Relaxed crystal structures

Ge2TeO6 (P31m), relaxed in r2SCAN+D4:
{"group": "P31m", "cell": {"a": 4.948, "c": 4.643}, "sites": [["Ge", "2b", "1/3", "2/3", 0], ["Te", "1a", 0, 0, 0.4875], ["O", "3c", 0.3543, 0, 0.2322], ["O", "3c", 0.6289, 0, 0.7878]]}

GeH2TeO6 (P1), relaxed in r2SCAN+D4:
{"group": "P1", "cell": {"a": 5.09, "b": 5.069, "c": 4.927, "alpha": 91.25, "beta": 109.1, "gamma": 118.93}, "sites": [["Ge", "1a", 0.3333, 0.6667, 0], ["Te", "1a", 0.648, 0.297, -0.0202], ["O", "1a", 0.4755, 0.0436, 0.2283], ["O", "1a", 0.1039, 0.4096, 0.2282], ["O", "1a", 0.7264, 0.6624, 0.2429], ["O", "1a", 0.5189, -0.0848, 0.7633], ["O", "1a", 0.9056, 0.56, 0.7838], ["O", "1a", 0.2833, 0.3319, 0.7669], ["H", "1a", 0.176, 0.3679, 0.4305], ["H", "1a", 0.7833, 0.6517, 0.4547]]}

LiHTeO4 (Pc), relaxed in r2SCAN+D4:
{"group": "Pc", "cell": {"a": 4.792, "b": 6.131, "c": 5.178, "beta": 101.03}, "sites": [["Te", "2a", 0, 0.1299, 0.75], ["Li", "2a", -0.0383, 0.6086, 0.7302], ["O", "2a", 0.2192, 0.1014, 0.1073], ["O", "2a", 0.7931, 0.8874, 0.8867], ["O", "2a", 0.2345, 0.3554, 0.6476], ["O", "2a", 0.7707, 0.3464, 0.8444], ["H", "2a", 0.4466, 0.3433, 0.7218]]}

Au2TeO6 (P21/c), relaxed in r2SCAN+D4:
{"group": "P2_1/c", "cell": {"a": 8.964, "b": 4.601, "c": 5.293, "beta": 87.38}, "sites": [["Te", "2a", 0, 0, 0], ["Au", "4e", 0.309, 0.0175, 0.3297], ["O", "4e", 0.0616, 0.3352, 0.1783], ["O", "4e", 0.2023, 0.8533, 0.0226], ["O", "4e", 0.4019, 0.3435, 0.1399]]}

ZnHPTeO6 (P21), relaxed in vdW-DF-cx:
{"group": "P2_1", "cell": {"a": 4.655, "b": 5.168, "c": 9.771, "beta": 95.48}, "sites": [["Zn", "2a", 0.7564, 0, 0.0304], ["Te", "2a", 0.7976, 0.4992, 0.2314], ["P", "2a", 0.3196, 0.02, 0.3029], ["O", "2a", 0.9793, 0.6733, 0.0918], ["O", "2a", 0.5542, 0.3264, 0.0944], ["O", "2a", 0.0627, 0.1493, 0.2126], ["O", "2a", 0.5091, 0.8484, 0.2152], ["O", "2a", 0.1674, 0.833, 0.403], ["O", "2a", 0.4952, 0.2268, 0.3849], ["H", "2a", 0.3064, 0.7639, 0.4832]]}

ZnHPTeO6 (P21), relaxed in r2SCAN+D4:
{"group": "P2_1", "cell": {"a": 4.634, "b": 5.168, "c": 9.655, "beta": 95.2}, "sites": [["Zn", "2a", 0.7557, 0, 0.0324], ["Te", "2a", 0.7966, 0.4992, 0.2315], ["P", "2a", 0.317, 0.0208, 0.3031], ["O", "2a", 0.9791, 0.671, 0.0923], ["O", "2a", 0.554, 0.3303, 0.0951], ["O", "2a", 0.0602, 0.1495, 0.2131], ["O", "2a", 0.5075, 0.8512, 0.2151], ["O", "2a", 0.1659, 0.834, 0.4035], ["O", "2a", 0.4903, 0.2251, 0.3858], ["H", "2a", 0.3032, 0.7646, 0.4822]]}

ZnPTeO5F (P21), relaxed in r2SCAN+D4:
{"group": "P2_1", "cell": {"a": 5.005, "b": 4.755, "c": 9.23, "beta": 86.93}, "sites": [["Zn", "2a", 0.7565, 0, -0.0154], ["Te", "2a", 0.7162, 0.4947, 0.2471], ["P", "2a", 0.2481, 0.0118, 0.315], ["O", "2a", 0.9086, 0.6826, 0.092], ["O", "2a", 0.5492, 0.286, 0.1042], ["O", "2a", 0.042, 0.1734, 0.2315], ["O", "2a", 0.3782, 0.7685, 0.2239], ["F", "2a", 0.0752, 0.849, 0.4345], ["O", "2a", 0.443, 0.1842, 0.3943]]}

CdHAsTeO6 (P21), relaxed in vdW-DF-cx:
{"group": "P2_1", "cell": {"a": 4.957, "b": 5.353, "c": 9.857, "beta": 93.91}, "sites": [["Cd", "2a", 0.753, 0, 0.0265], ["Te", "2a", 0.7788, 0.4987, 0.2475], ["As", "2a", 0.306, 0.0192, 0.3072], ["O", "2a", 0.9637, 0.6613, 0.1111], ["O", "2a", 0.5494, 0.3251, 0.1188], ["O", "2a", 0.0406, 0.1643, 0.2168], ["O", "2a", 0.4987, 0.8264, 0.2111], ["O", "2a", 0.1377, 0.8146, 0.4121], ["O", "2a", 0.4884, 0.2274, 0.4009], ["H", "2a", 0.2794, 0.7395, 0.4806]]}

H2TeO4 (P21/c), relaxed in r2SCAN+D4:
{"group": "P2_1/c", "cell": {"a": 5.657, "b": 4.909, "c": 5.268, "beta": 116.8}, "sites": [["Te", "2a", 0, 0, 0], ["O", "4e", 0.1008, 0.3166, 0.2404], ["O", "4e", 0.3577, 0.8775, 0.197], ["H", "4e", 0.4761, 0.036, 0.245]]}

HfH2TeO6 (P1), relaxed in r2SCAN+D4:
{"group": "P1", "cell": {"a": 5.388, "b": 5.295, "c": 5.374, "alpha": 105.79, "beta": 116.31, "gamma": 106.56}, "sites": [["Hf", "1a", 0.3333, 0.6667, 0], ["Te", "1a", 0.6262, 0.2583, -0.2099], ["O", "1a", 0.5213, -0.0042, 0.4049], ["O", "1a", 0.0447, 0.332, 0.037], ["O", "1a", 0.6763, 0.5438, 0.1398], ["O", "1a", 0.4334, -0.062, 0.8313], ["O", "1a", 0.8515, 0.5861, 0.722], ["O", "1a", 0.2464, 0.3062, 0.5784], ["H", "1a", 0.1704, 0.2968, 0.3678], ["H", "1a", 0.7673, 0.5533, 0.5043]]}

HfH2TeO6 (Cm), relaxed in r2SCAN+D4:
{"group": "Cm", "cell": {"a": 7.681, "b": 6.335, "c": 4.949, "beta": 108.34}, "sites": [["Hf", "2a", 0, 0, 0], ["H", "4b", 0.0128, 0.2819, 0.4703], ["Te", "2a", 0.5046, 0, 0.0202], ["O", "2a", 0.2665, 0, 0.0392], ["O", "2a", 0.7523, 0, 0.0468], ["O", "4b", 0.0646, 0.2683, 0.3088], ["O", "4b", 0.4555, 0.2299, 0.7576]]}

PtTeO3 (P21/m), relaxed in vdW-DF-cx:
{"group": "P2_1/m", "cell": {"a": 3.958, "b": 6.552, "c": 5.939, "beta": 99.04}, "sites": [["Pt", "2a", 0, 0, 0], ["Te", "2e", 0.6247, 0.25, 0.3728], ["O", "2e", 0.7229, 0.25, 0.0503], ["O", "4f", 0.288, 0.0354, 0.3075]]}

Ga(TeO3)(OH) (P21/m), relaxed in vdW-DF-cx:
{"group": "P2_1/m", "cell": {"a": 4.472, "b": 6.006, "c": 6.246, "beta": 105.69}, "sites": [["Ga", "2a", 0, 0, 0], ["Te", "2e", 0.6378, 0.25, 0.3791], ["O", "2e", 0.7594, 0.25, 0.0953], ["O", "4f", 0.342, 0.0183, 0.2831], ["O", "2e", 0.1561, 0.25, 0.8572], ["H", "2e", 0.3875, 0.25, 0.9018]]}

Sc(TeO3)(OH) (P21/m), relaxed in vdW-DF-cx:
{"group": "P2_1/m", "cell": {"a": 4.713, "b": 6.412, "c": 6.259, "beta": 103.86}, "sites": [["Sc", "2a", 0, 0, 0], ["Te", "2e", 0.6168, 0.25, 0.3739], ["O", "2e", 0.7811, 0.25, 0.1156], ["O", "4f", 0.3544, 0.0284, 0.2734], ["O", "2e", 0.153, 0.25, 0.8415], ["H", "2e", 0.3632, 0.25, 0.8483]]}

Al(TeO3)(OH) (P21/m), relaxed in r2SCAN+D4:
{"group": "P2_1/m", "cell": {"a": 4.443, "b": 5.794, "c": 6.312, "beta": 108.18}, "sites": [["Al", "2a", 0, 0, 0], ["Te", "2e", 0.6499, 0.25, 0.3642], ["O", "2e", 0.7997, 0.25, 0.1063], ["O", "4f", 0.3618, 0.0101, 0.2637], ["O", "2e", 0.1448, 0.25, 0.8694], ["H", "2e", 0.3634, 0.25, 0.8706]]}

AlO(OH) (Pnma), relaxed in r2SCAN+D4:
{"group": "Pbnm", "cell": {"a": 4.379, "b": 9.393, "c": 2.836}, "sites": [["Al", "4c", 0.0468, 0.8561, 0.25], ["O", "4c", 0.7087, 0.1984, 0.25], ["O", "4c", 0.1974, 0.0539, 0.25], ["H", "4c", 0.4119, 0.0892, 0.25]]}
